Relaxed structures from a DFT study of an adlayer of CH3O on Ir(111)

They can include metastable forms and reference structures, such as a clean host or a free molecule. Learned potentials proposed many of the starting structures, and made any amorphous part.

A slab (C8H24Ir96O8), relaxed in rev-vdW-DF2 with the first 64 atoms held:
136
Lattice="10.9144 0 0 -5.4572 9.4522 0 0 0 27.5" pbc="T T F"
Ir 1.364 0.788 6
Ir 4.093 0.788 6
Ir 6.822 0.788 6
Ir 9.55 0.788 6
Ir 0 3.151 6
Ir 2.729 3.151 6
Ir 5.457 3.151 6
Ir 8.186 3.151 6
Ir -1.364 5.514 6
Ir 1.364 5.514 6
Ir 4.093 5.514 6
Ir 6.822 5.514 6
Ir -2.729 7.877 6
Ir 0 7.877 6
Ir 2.729 7.877 6
Ir 5.457 7.877 6
Ir 0 0 8.228
Ir 2.729 0 8.228
Ir 5.457 0 8.228
Ir 8.186 0 8.228
Ir -1.364 2.363 8.228
Ir 1.364 2.363 8.228
Ir 4.093 2.363 8.228
Ir 6.822 2.363 8.228
Ir -2.729 4.726 8.228
Ir 0 4.726 8.228
Ir 2.729 4.726 8.228
Ir 5.457 4.726 8.228
Ir -4.093 7.089 8.228
Ir -1.364 7.089 8.228
Ir 1.364 7.089 8.228
Ir 4.093 7.089 8.228
Ir 0 1.575 10.456
Ir 2.729 1.575 10.456
Ir 5.457 1.575 10.456
Ir 8.186 1.575 10.456
Ir -1.364 3.938 10.456
Ir 1.364 3.938 10.456
Ir 4.093 3.938 10.456
Ir 6.822 3.938 10.456
Ir -2.729 6.301 10.456
Ir 0 6.301 10.456
Ir 2.729 6.301 10.456
Ir 5.457 6.301 10.456
Ir -4.093 8.665 10.456
Ir -1.364 8.665 10.456
Ir 1.364 8.665 10.456
Ir 4.093 8.665 10.456
Ir 1.364 0.788 12.684
Ir 4.093 0.788 12.684
Ir 6.822 0.788 12.684
Ir 9.55 0.788 12.684
Ir 0 3.151 12.684
Ir 2.729 3.151 12.684
Ir 5.457 3.151 12.684
Ir 8.186 3.151 12.684
Ir -1.364 5.514 12.684
Ir 1.364 5.514 12.684
Ir 4.093 5.514 12.684
Ir 6.822 5.514 12.684
Ir -2.729 7.877 12.684
Ir 0 7.877 12.684
Ir 2.729 7.877 12.684
Ir 5.457 7.877 12.684
Ir 1.369 2.387 14.906
Ir 6.827 2.363 14.886
Ir -0.016 4.719 14.885
Ir 2.753 4.72 14.887
Ir 5.467 4.695 14.944
Ir 8.185 4.695 14.946
Ir -4.085 7.104 14.914
Ir -1.337 7.085 14.936
Ir 1.371 7.117 14.905
Ir 4.076 7.082 14.938
Ir -2.71 9.438 14.893
Ir -0.007 9.447 14.888
Ir 2.743 9.449 14.884
Ir 5.447 9.436 14.893
Ir 4.102 2.345 14.974
Ir 9.552 2.345 14.977
Ir 0.002 1.574 17.067
Ir 2.744 1.578 17.069
Ir 5.448 1.564 17.069
Ir 8.213 1.565 17.071
Ir 1.371 3.915 17.055
Ir -2.73 6.3 17.052
Ir -0.006 6.313 17.062
Ir 2.749 6.315 17.066
Ir 5.476 6.301 17.054
Ir -4.083 8.608 17.078
Ir 1.373 8.651 17.065
Ir -1.353 3.939 17.174
Ir 4.099 3.935 17.171
Ir 6.829 3.965 17.167
Ir -1.377 8.643 17.172
Ir 4.127 8.638 17.166
O 6.832 0.75 18.582
O 1.371 0.802 18.604
O 1.373 5.592 18.579
O 6.827 3.719 19.128
O 3.857 4.095 19.15
O -1.104 4.094 19.154
O -1.302 8.788 19.171
O 4.051 8.791 19.166
H -0.958 2.05 19.606
H 3.683 2.053 19.602
H -1.313 6.765 19.729
H 4.066 6.768 19.726
H 5.947 5.468 19.816
H 7.752 5.425 19.861
H -2.87 7.621 19.907
H 5.617 7.633 19.919
C 6.835 0.634 20.015
C 1.368 0.921 20.031
C -1.305 3.009 20.03
C 4.048 3.007 20.025
C 6.831 4.83 19.988
C 1.373 5.775 20.002
C -1.77 7.741 19.984
C 4.515 7.747 19.984
H 1.366 6.855 20.217
H 5.921 0.094 20.3
H 7.747 0.089 20.297
H 1.37 1.988 20.296
H 5.114 2.873 20.264
H 8.544 2.891 20.28
H 0.46 0.44 20.418
H 2.273 0.436 20.422
H 6.838 1.649 20.434
H 0.468 5.295 20.4
H 2.285 5.306 20.398
H -0.739 3.216 20.96
H 3.492 3.222 20.959
H 6.795 4.455 21.03
H -1.517 7.987 21.035
H 4.251 7.991 21.033

A slab (C8H24Ir96O8), relaxed in rev-vdW-DF2 with the first 64 atoms held:
136
Lattice="10.9144 0 0 -5.4572 9.4522 0 0 0 27.5" pbc="T T F"
Ir 1.364 0.788 6
Ir 4.093 0.788 6
Ir 6.822 0.788 6
Ir 9.55 0.788 6
Ir 0 3.151 6
Ir 2.729 3.151 6
Ir 5.457 3.151 6
Ir 8.186 3.151 6
Ir -1.364 5.514 6
Ir 1.364 5.514 6
Ir 4.093 5.514 6
Ir 6.822 5.514 6
Ir -2.729 7.877 6
Ir 0 7.877 6
Ir 2.729 7.877 6
Ir 5.457 7.877 6
Ir 0 0 8.228
Ir 2.729 0 8.228
Ir 5.457 0 8.228
Ir 8.186 0 8.228
Ir -1.364 2.363 8.228
Ir 1.364 2.363 8.228
Ir 4.093 2.363 8.228
Ir 6.822 2.363 8.228
Ir -2.729 4.726 8.228
Ir 0 4.726 8.228
Ir 2.729 4.726 8.228
Ir 5.457 4.726 8.228
Ir -4.093 7.089 8.228
Ir -1.364 7.089 8.228
Ir 1.364 7.089 8.228
Ir 4.093 7.089 8.228
Ir 0 1.575 10.456
Ir 2.729 1.575 10.456
Ir 5.457 1.575 10.456
Ir 8.186 1.575 10.456
Ir -1.364 3.938 10.456
Ir 1.364 3.938 10.456
Ir 4.093 3.938 10.456
Ir 6.822 3.938 10.456
Ir -2.729 6.301 10.456
Ir 0 6.301 10.456
Ir 2.729 6.301 10.456
Ir 5.457 6.301 10.456
Ir -4.093 8.665 10.456
Ir -1.364 8.665 10.456
Ir 1.364 8.665 10.456
Ir 4.093 8.665 10.456
Ir 1.364 0.788 12.684
Ir 4.093 0.788 12.684
Ir 6.822 0.788 12.684
Ir 9.55 0.788 12.684
Ir 0 3.151 12.684
Ir 2.729 3.151 12.684
Ir 5.457 3.151 12.684
Ir 8.186 3.151 12.684
Ir -1.364 5.514 12.684
Ir 1.364 5.514 12.684
Ir 4.093 5.514 12.684
Ir 6.822 5.514 12.684
Ir -2.729 7.877 12.684
Ir 0 7.877 12.684
Ir 2.729 7.877 12.684
Ir 5.457 7.877 12.684
Ir 1.375 2.39 14.912
Ir 6.832 2.39 14.912
Ir -2.703 4.716 14.898
Ir 0.001 4.719 14.882
Ir 2.754 4.716 14.898
Ir 5.458 4.719 14.882
Ir -4.082 7.117 14.912
Ir 1.375 7.117 14.912
Ir -2.703 9.443 14.898
Ir 0.001 9.445 14.882
Ir 2.754 9.443 14.898
Ir 5.458 9.445 14.882
Ir -1.349 2.349 14.977
Ir 4.108 2.349 14.977
Ir -1.349 7.075 14.977
Ir 4.108 7.075 14.977
Ir 0.005 1.571 17.075
Ir 2.756 1.577 17.069
Ir 5.462 1.571 17.075
Ir 8.213 1.577 17.069
Ir 1.373 3.914 17.073
Ir 6.83 3.914 17.072
Ir -2.702 6.303 17.069
Ir 0.005 6.297 17.075
Ir 2.755 6.303 17.069
Ir 5.462 6.297 17.075
Ir -4.085 8.64 17.073
Ir 1.373 8.64 17.073
Ir -1.363 3.929 17.164
Ir 4.095 3.929 17.164
Ir -1.362 8.655 17.164
Ir 4.095 8.655 17.164
O 1.345 0.768 18.613
O 6.802 0.768 18.613
O 1.345 5.494 18.613
O 6.802 5.494 18.613
O -1.249 4.068 19.168
O 4.208 4.067 19.168
O -1.248 8.793 19.168
O 4.209 8.792 19.168
H 4.065 2.046 19.722
H 9.523 2.046 19.723
H -1.392 6.771 19.723
H 4.065 6.771 19.722
H 2.567 3.003 19.878
H 8.024 3.003 19.878
H -2.89 7.729 19.878
H 2.567 7.729 19.878
C 1.263 0.752 20.044
C 6.72 0.752 20.044
C 3.667 3.05 19.971
C 9.125 3.05 19.971
C 1.262 5.479 20.044
C 6.72 5.479 20.044
C -1.79 7.776 19.971
C 3.668 7.776 19.971
H 0.522 4.719 20.331
H 5.981 4.718 20.331
H -4.933 9.444 20.331
H 0.524 9.444 20.331
H 2.26 0.526 20.447
H 7.717 0.526 20.447
H 0.928 1.741 20.392
H 6.385 1.741 20.392
H 2.259 5.252 20.448
H 7.717 5.253 20.447
H 0.927 6.468 20.391
H 6.385 6.468 20.392
H -1.54 3.28 21.028
H 3.917 3.279 21.028
H -1.54 8.005 21.028
H 3.918 8.005 21.028

A slab (C8H24Ir96O8), relaxed in rev-vdW-DF2 with the first 64 atoms held:
136
Lattice="10.9144 0 0 -5.4572 9.4522 0 0 0 27.5" pbc="T T F"
Ir 1.364 0.788 6
Ir 4.093 0.788 6
Ir 6.822 0.788 6
Ir 9.55 0.788 6
Ir 0 3.151 6
Ir 2.729 3.151 6
Ir 5.457 3.151 6
Ir 8.186 3.151 6
Ir -1.364 5.514 6
Ir 1.364 5.514 6
Ir 4.093 5.514 6
Ir 6.822 5.514 6
Ir -2.729 7.877 6
Ir 0 7.877 6
Ir 2.729 7.877 6
Ir 5.457 7.877 6
Ir 0 0 8.228
Ir 2.729 0 8.228
Ir 5.457 0 8.228
Ir 8.186 0 8.228
Ir -1.364 2.363 8.228
Ir 1.364 2.363 8.228
Ir 4.093 2.363 8.228
Ir 6.822 2.363 8.228
Ir -2.729 4.726 8.228
Ir 0 4.726 8.228
Ir 2.729 4.726 8.228
Ir 5.457 4.726 8.228
Ir -4.093 7.089 8.228
Ir -1.364 7.089 8.228
Ir 1.364 7.089 8.228
Ir 4.093 7.089 8.228
Ir 0 1.575 10.456
Ir 2.729 1.575 10.456
Ir 5.457 1.575 10.456
Ir 8.186 1.575 10.456
Ir -1.364 3.938 10.456
Ir 1.364 3.938 10.456
Ir 4.093 3.938 10.456
Ir 6.822 3.938 10.456
Ir -2.729 6.301 10.456
Ir 0 6.301 10.456
Ir 2.729 6.301 10.456
Ir 5.457 6.301 10.456
Ir -4.093 8.665 10.456
Ir -1.364 8.665 10.456
Ir 1.364 8.665 10.456
Ir 4.093 8.665 10.456
Ir 1.364 0.788 12.684
Ir 4.093 0.788 12.684
Ir 6.822 0.788 12.684
Ir 9.55 0.788 12.684
Ir 0 3.151 12.684
Ir 2.729 3.151 12.684
Ir 5.457 3.151 12.684
Ir 8.186 3.151 12.684
Ir -1.364 5.514 12.684
Ir 1.364 5.514 12.684
Ir 4.093 5.514 12.684
Ir 6.822 5.514 12.684
Ir -2.729 7.877 12.684
Ir 0 7.877 12.684
Ir 2.729 7.877 12.684
Ir 5.457 7.877 12.684
Ir 0 0.012 14.925
Ir 1.354 2.371 14.943
Ir 4.128 2.364 14.931
Ir 6.839 2.385 14.909
Ir -2.703 4.716 14.901
Ir -0.003 4.71 14.883
Ir 2.749 4.708 14.896
Ir 5.457 4.722 14.884
Ir -4.087 7.093 14.865
Ir 1.372 7.112 14.91
Ir -2.707 9.441 14.907
Ir 0 9.444 14.876
Ir 2.762 9.445 14.9
Ir -1.36 2.355 14.977
Ir -1.355 7.076 14.978
Ir 4.111 7.079 14.968
Ir 2.759 1.561 17.042
Ir 5.448 1.573 17.065
Ir 8.199 1.572 17.069
Ir 1.374 3.914 17.067
Ir 6.819 3.91 17.066
Ir -2.718 6.321 17.072
Ir 0.002 6.294 17.07
Ir 2.756 6.299 17.059
Ir 5.468 6.304 17.069
Ir 1.366 8.637 17.064
Ir -4.075 8.659 17.056
Ir 0.075 1.555 17.182
Ir -1.382 3.938 17.157
Ir 4.089 3.922 17.158
Ir 4.09 8.648 17.167
Ir -1.383 8.656 17.176
O 6.806 0.78 18.603
O 1.319 5.449 18.613
O 6.768 5.587 18.622
O -1.343 4.143 19.135
O 0.186 1.576 19.163
O 4.179 4.069 19.157
O 4.069 8.713 19.162
O -1.171 8.8 19.163
H -4.584 9.079 19.423
H 4.135 2.05 19.731
H 7.742 3.357 19.748
H 3.842 6.689 19.667
C 1.002 0.661 19.833
H 2.076 0.913 19.757
H -1.475 6.807 19.75
H 2.369 7.694 19.803
H 9.15 2.237 19.853
H 2.585 2.929 19.875
C 3.469 7.701 19.925
C 6.753 0.785 20.038
C 3.683 3.033 19.97
C 8.826 3.286 19.963
C 1.217 5.333 20.041
C 6.571 5.75 20.034
C -1.734 7.848 20.029
H -2.835 7.927 20.057
H 6.252 6.784 20.233
H 6.014 0.036 20.347
H 0.573 4.473 20.269
H 5.781 5.05 20.342
H 7.756 0.552 20.42
H 6.437 1.782 20.378
H 2.229 5.197 20.447
H 0.766 6.253 20.44
H 7.517 5.54 20.551
H 0.699 0.637 20.899
H 3.919 3.284 21.024
H -1.916 3.598 21.013
H 3.701 7.902 20.991
H -1.349 8.05 21.049

A slab (C9H27Ir96O9), relaxed in rev-vdW-DF2 with the first 64 atoms held:
141
Lattice="10.9144 0 0 -5.4572 9.4522 0 0 0 27.5" pbc="T T F"
Ir 1.364 0.788 6
Ir 4.093 0.788 6
Ir 6.822 0.788 6
Ir 9.55 0.788 6
Ir 0 3.151 6
Ir 2.729 3.151 6
Ir 5.457 3.151 6
Ir 8.186 3.151 6
Ir -1.364 5.514 6
Ir 1.364 5.514 6
Ir 4.093 5.514 6
Ir 6.822 5.514 6
Ir -2.729 7.877 6
Ir 0 7.877 6
Ir 2.729 7.877 6
Ir 5.457 7.877 6
Ir 0 0 8.228
Ir 2.729 0 8.228
Ir 5.457 0 8.228
Ir 8.186 0 8.228
Ir -1.364 2.363 8.228
Ir 1.364 2.363 8.228
Ir 4.093 2.363 8.228
Ir 6.822 2.363 8.228
Ir -2.729 4.726 8.228
Ir 0 4.726 8.228
Ir 2.729 4.726 8.228
Ir 5.457 4.726 8.228
Ir -4.093 7.089 8.228
Ir -1.364 7.089 8.228
Ir 1.364 7.089 8.228
Ir 4.093 7.089 8.228
Ir 0 1.575 10.456
Ir 2.729 1.575 10.456
Ir 5.457 1.575 10.456
Ir 8.186 1.575 10.456
Ir -1.364 3.938 10.456
Ir 1.364 3.938 10.456
Ir 4.093 3.938 10.456
Ir 6.822 3.938 10.456
Ir -2.729 6.301 10.456
Ir 0 6.301 10.456
Ir 2.729 6.301 10.456
Ir 5.457 6.301 10.456
Ir -4.093 8.665 10.456
Ir -1.364 8.665 10.456
Ir 1.364 8.665 10.456
Ir 4.093 8.665 10.456
Ir 1.364 0.788 12.684
Ir 4.093 0.788 12.684
Ir 6.822 0.788 12.684
Ir 9.55 0.788 12.684
Ir 0 3.151 12.684
Ir 2.729 3.151 12.684
Ir 5.457 3.151 12.684
Ir 8.186 3.151 12.684
Ir -1.364 5.514 12.684
Ir 1.364 5.514 12.684
Ir 4.093 5.514 12.684
Ir 6.822 5.514 12.684
Ir -2.729 7.877 12.684
Ir 0 7.877 12.684
Ir 2.729 7.877 12.684
Ir 5.457 7.877 12.684
Ir 4.089 2.337 14.88
Ir 6.833 2.345 14.875
Ir 1.381 2.362 14.893
Ir 9.54 2.355 14.902
Ir 0.004 4.743 14.853
Ir 5.464 4.747 14.91
Ir -4.066 7.078 14.892
Ir -1.366 7.117 14.932
Ir 1.383 7.114 14.931
Ir 4.074 7.078 14.895
Ir -5.445 9.444 14.861
Ir 8.206 0 14.97
Ir -2.714 4.718 14.956
Ir 2.725 4.708 14.959
Ir 0.03 9.449 14.977
Ir -2.718 9.451 14.992
Ir 0.015 1.539 17.018
Ir 5.46 1.589 17.048
Ir 4.087 3.919 17.049
Ir 6.844 3.926 17.047
Ir 0.012 6.332 17.03
Ir 8.249 1.604 17.139
Ir -1.314 3.966 17.082
Ir 1.32 3.984 17.098
Ir -2.742 6.271 17.139
Ir 5.463 6.267 17.062
Ir -4.084 8.669 17.078
Ir 4.116 8.667 17.06
Ir 2.683 1.597 17.152
Ir 2.768 6.26 17.157
Ir -1.37 8.652 17.18
Ir 1.383 8.654 17.193
O 5.455 2.985 18.644
O 5.444 7.872 18.631
O -0.042 3.814 18.798
O 2.733 1.724 19.136
O 8.083 1.994 19.079
O -2.699 6.239 19.122
O 2.741 6.23 19.149
O -1.118 8.886 19.11
O 1.723 8.851 19.118
H 0.707 1.328 19.411
H -0.51 5.745 19.486
H 3.026 4.213 19.65
H 7.955 4.238 19.701
H 6.483 5.243 19.71
C -0.1 4.782 19.847
H 4.476 5.245 19.765
H 9.132 0.412 19.917
C 3.377 5.234 19.902
C 7.576 5.261 19.895
H -3.032 8.585 19.891
C 1.601 1.715 19.951
C 5.438 2.598 20.029
C 8.911 1.475 20.084
H 0.573 7.367 20.055
C 5.323 7.9 20.06
H 6.139 1.764 20.157
H -1.064 2.051 20.156
C -1.976 8.639 20.188
H 4.413 2.288 20.276
H 1.353 2.728 20.31
H 0.905 4.946 20.256
H 4.295 7.614 20.32
C 1.212 8.232 20.269
H 5.537 8.914 20.422
H 6.046 7.197 20.496
H 5.752 3.453 20.646
H -0.773 4.394 20.632
H -1.71 7.685 20.681
H 1.784 1.069 20.832
H 3.618 0.007 20.918
H 2.065 7.894 20.888
H 0.629 8.968 20.851
H 8.369 1.564 21.048
H 3.162 5.429 20.974
H -3.165 5.511 20.962

A slab (C9H27Ir96O9), relaxed in rev-vdW-DF2 with the first 64 atoms held:
141
Lattice="10.9144 0 0 -5.4572 9.4522 0 0 0 27.5" pbc="T T F"
Ir 1.364 0.788 6
Ir 4.093 0.788 6
Ir 6.822 0.788 6
Ir 9.55 0.788 6
Ir 0 3.151 6
Ir 2.729 3.151 6
Ir 5.457 3.151 6
Ir 8.186 3.151 6
Ir -1.364 5.514 6
Ir 1.364 5.514 6
Ir 4.093 5.514 6
Ir 6.822 5.514 6
Ir -2.729 7.877 6
Ir 0 7.877 6
Ir 2.729 7.877 6
Ir 5.457 7.877 6
Ir 0 0 8.228
Ir 2.729 0 8.228
Ir 5.457 0 8.228
Ir 8.186 0 8.228
Ir -1.364 2.363 8.228
Ir 1.364 2.363 8.228
Ir 4.093 2.363 8.228
Ir 6.822 2.363 8.228
Ir -2.729 4.726 8.228
Ir 0 4.726 8.228
Ir 2.729 4.726 8.228
Ir 5.457 4.726 8.228
Ir -4.093 7.089 8.228
Ir -1.364 7.089 8.228
Ir 1.364 7.089 8.228
Ir 4.093 7.089 8.228
Ir 0 1.575 10.456
Ir 2.729 1.575 10.456
Ir 5.457 1.575 10.456
Ir 8.186 1.575 10.456
Ir -1.364 3.938 10.456
Ir 1.364 3.938 10.456
Ir 4.093 3.938 10.456
Ir 6.822 3.938 10.456
Ir -2.729 6.301 10.456
Ir 0 6.301 10.456
Ir 2.729 6.301 10.456
Ir 5.457 6.301 10.456
Ir -4.093 8.665 10.456
Ir -1.364 8.665 10.456
Ir 1.364 8.665 10.456
Ir 4.093 8.665 10.456
Ir 1.364 0.788 12.684
Ir 4.093 0.788 12.684
Ir 6.822 0.788 12.684
Ir 9.55 0.788 12.684
Ir 0 3.151 12.684
Ir 2.729 3.151 12.684
Ir 5.457 3.151 12.684
Ir 8.186 3.151 12.684
Ir -1.364 5.514 12.684
Ir 1.364 5.514 12.684
Ir 4.093 5.514 12.684
Ir 6.822 5.514 12.684
Ir -2.729 7.877 12.684
Ir 0 7.877 12.684
Ir 2.729 7.877 12.684
Ir 5.457 7.877 12.684
Ir 2.745 -0.001 14.876
Ir 1.369 2.393 14.908
Ir 6.827 2.365 14.881
Ir -0.021 4.712 14.883
Ir 2.759 4.713 14.884
Ir -4.088 7.115 14.896
Ir 1.372 7.101 14.913
Ir -0.013 9.432 14.895
Ir 2.75 9.434 14.893
Ir 5.449 9.449 14.873
Ir 4.103 2.343 14.969
Ir 9.55 2.346 14.972
Ir 5.476 4.705 14.951
Ir 8.177 4.706 14.952
Ir -1.366 7.068 14.964
Ir 4.105 7.068 14.969
Ir -4.09 8.697 17.013
Ir -0.001 1.583 17.071
Ir 2.751 1.581 17.076
Ir 5.444 1.553 17.064
Ir 8.21 1.553 17.064
Ir 1.372 3.928 17.059
Ir 6.831 3.902 17.15
Ir -2.756 6.329 17.106
Ir -0.012 6.289 17.052
Ir 2.759 6.288 17.06
Ir 5.502 6.327 17.111
Ir 1.376 8.626 17.069
Ir -1.35 3.94 17.162
Ir 4.096 3.938 17.153
Ir -1.337 8.644 17.163
Ir 4.089 8.648 17.159
O 6.841 0.711 18.592
O 1.381 5.369 18.638
O 1.373 0.808 18.652
O 6.833 6.285 18.78
O 6.827 3.431 19.088
O -1.248 4.153 19.139
O 4.026 4.155 19.132
O -1.391 8.721 19.177
O 4.144 8.722 19.176
H -0.447 2.304 19.636
H 3.09 2.39 19.68
H -1.326 6.685 19.713
H 4.015 6.691 19.708
H 0.241 7.532 19.707
H 2.476 7.597 19.74
H -3.2 7.911 19.724
H 5.926 7.884 19.744
H 4.855 2.373 19.829
C -4.084 7.27 19.815
H 8.726 2.47 19.916
C 3.961 3.009 19.939
C -0.838 7.659 19.92
C 3.563 7.68 19.927
C 6.908 0.681 20.025
C -1.23 3.009 19.953
C 1.384 5.077 20.045
C 1.368 0.838 20.085
H 1.374 3.991 20.192
H 7.93 0.404 20.314
C 6.828 4.196 20.262
H 5.927 4.824 20.345
H 7.735 4.816 20.346
H 0.465 0.323 20.442
H 2.285 0.353 20.448
H 6.668 1.679 20.398
H 1.348 1.88 20.433
H 0.72 9.41 20.401
H 0.484 5.506 20.504
H 2.296 5.49 20.496
H 6.851 6.743 20.786
H -1.036 3.33 20.996
H 3.878 3.334 20.996
H -0.962 7.893 20.997
H 3.716 7.907 21.002
H 6.826 3.481 21.111

A slab (C9H27Ir96O9), relaxed in rev-vdW-DF2 with the first 64 atoms held:
141
Lattice="10.9144 0 0 -5.4572 9.4522 0 0 0 27.5" pbc="T T F"
Ir 1.364 0.788 6
Ir 4.093 0.788 6
Ir 6.822 0.788 6
Ir 9.55 0.788 6
Ir 0 3.151 6
Ir 2.729 3.151 6
Ir 5.457 3.151 6
Ir 8.186 3.151 6
Ir -1.364 5.514 6
Ir 1.364 5.514 6
Ir 4.093 5.514 6
Ir 6.822 5.514 6
Ir -2.729 7.877 6
Ir 0 7.877 6
Ir 2.729 7.877 6
Ir 5.457 7.877 6
Ir 0 0 8.228
Ir 2.729 0 8.228
Ir 5.457 0 8.228
Ir 8.186 0 8.228
Ir -1.364 2.363 8.228
Ir 1.364 2.363 8.228
Ir 4.093 2.363 8.228
Ir 6.822 2.363 8.228
Ir -2.729 4.726 8.228
Ir 0 4.726 8.228
Ir 2.729 4.726 8.228
Ir 5.457 4.726 8.228
Ir -4.093 7.089 8.228
Ir -1.364 7.089 8.228
Ir 1.364 7.089 8.228
Ir 4.093 7.089 8.228
Ir 0 1.575 10.456
Ir 2.729 1.575 10.456
Ir 5.457 1.575 10.456
Ir 8.186 1.575 10.456
Ir -1.364 3.938 10.456
Ir 1.364 3.938 10.456
Ir 4.093 3.938 10.456
Ir 6.822 3.938 10.456
Ir -2.729 6.301 10.456
Ir 0 6.301 10.456
Ir 2.729 6.301 10.456
Ir 5.457 6.301 10.456
Ir -4.093 8.665 10.456
Ir -1.364 8.665 10.456
Ir 1.364 8.665 10.456
Ir 4.093 8.665 10.456
Ir 1.364 0.788 12.684
Ir 4.093 0.788 12.684
Ir 6.822 0.788 12.684
Ir 9.55 0.788 12.684
Ir 0 3.151 12.684
Ir 2.729 3.151 12.684
Ir 5.457 3.151 12.684
Ir 8.186 3.151 12.684
Ir -1.364 5.514 12.684
Ir 1.364 5.514 12.684
Ir 4.093 5.514 12.684
Ir 6.822 5.514 12.684
Ir -2.729 7.877 12.684
Ir 0 7.877 12.684
Ir 2.729 7.877 12.684
Ir 5.457 7.877 12.684
Ir 1.371 2.393 14.908
Ir 6.828 2.365 14.881
Ir -0.021 4.712 14.883
Ir 2.759 4.713 14.885
Ir -4.089 7.115 14.896
Ir 1.372 7.101 14.913
Ir -0.014 9.433 14.894
Ir 2.749 9.433 14.893
Ir 5.448 9.45 14.874
Ir -2.713 9.451 14.875
Ir 4.103 2.342 14.97
Ir 9.55 2.346 14.971
Ir 5.475 4.703 14.953
Ir 8.175 4.707 14.95
Ir -1.367 7.068 14.964
Ir 4.104 7.068 14.97
Ir -4.09 8.698 17.013
Ir 0 1.584 17.07
Ir 2.752 1.581 17.076
Ir 5.449 1.55 17.064
Ir 8.215 1.556 17.064
Ir 1.371 3.928 17.059
Ir 6.833 3.902 17.15
Ir -2.758 6.33 17.106
Ir -0.013 6.288 17.052
Ir 2.758 6.289 17.06
Ir 5.5 6.326 17.112
Ir 1.372 8.626 17.069
Ir -1.349 3.942 17.159
Ir 4.097 3.937 17.155
Ir -1.337 8.642 17.163
Ir 4.088 8.65 17.158
O 6.816 0.71 18.593
O 1.377 5.37 18.638
O 1.38 0.809 18.652
O 6.83 6.284 18.78
O 6.848 3.428 19.088
O 3.994 4.148 19.134
O -1.283 4.16 19.136
O -1.392 8.713 19.18
O 4.143 8.736 19.173
H 3.231 2.279 19.622
H -0.296 2.433 19.705
H -1.241 6.682 19.706
H 4.102 6.702 19.723
H 2.526 7.532 19.714
H 0.291 7.603 19.728
H 5.967 7.936 19.699
H 8.852 2.345 19.811
C -4.087 7.268 19.816
H -3.163 7.853 19.774
H 4.962 2.49 19.927
C -1.197 3.015 19.943
C 3.991 3.005 19.949
C -0.796 7.675 19.924
C 3.604 7.673 19.924
C 6.753 0.68 20.026
C 1.38 5.08 20.045
C 1.393 0.837 20.085
H 1.417 3.995 20.194
H 5.722 0.441 20.317
C 6.839 4.193 20.262
H 5.928 4.807 20.345
H 7.736 4.826 20.346
H 2.291 0.31 20.436
H 7.034 1.667 20.401
H 1.43 1.878 20.433
H 1.996 9.379 20.399
H 0.471 0.364 20.452
H 0.456 5.472 20.493
H 2.268 5.532 20.506
H 6.758 6.741 20.785
H -1.151 3.341 21.001
H 3.774 3.322 20.989
H -0.941 7.898 21
H 3.727 7.916 20.998
H 6.845 3.477 21.11
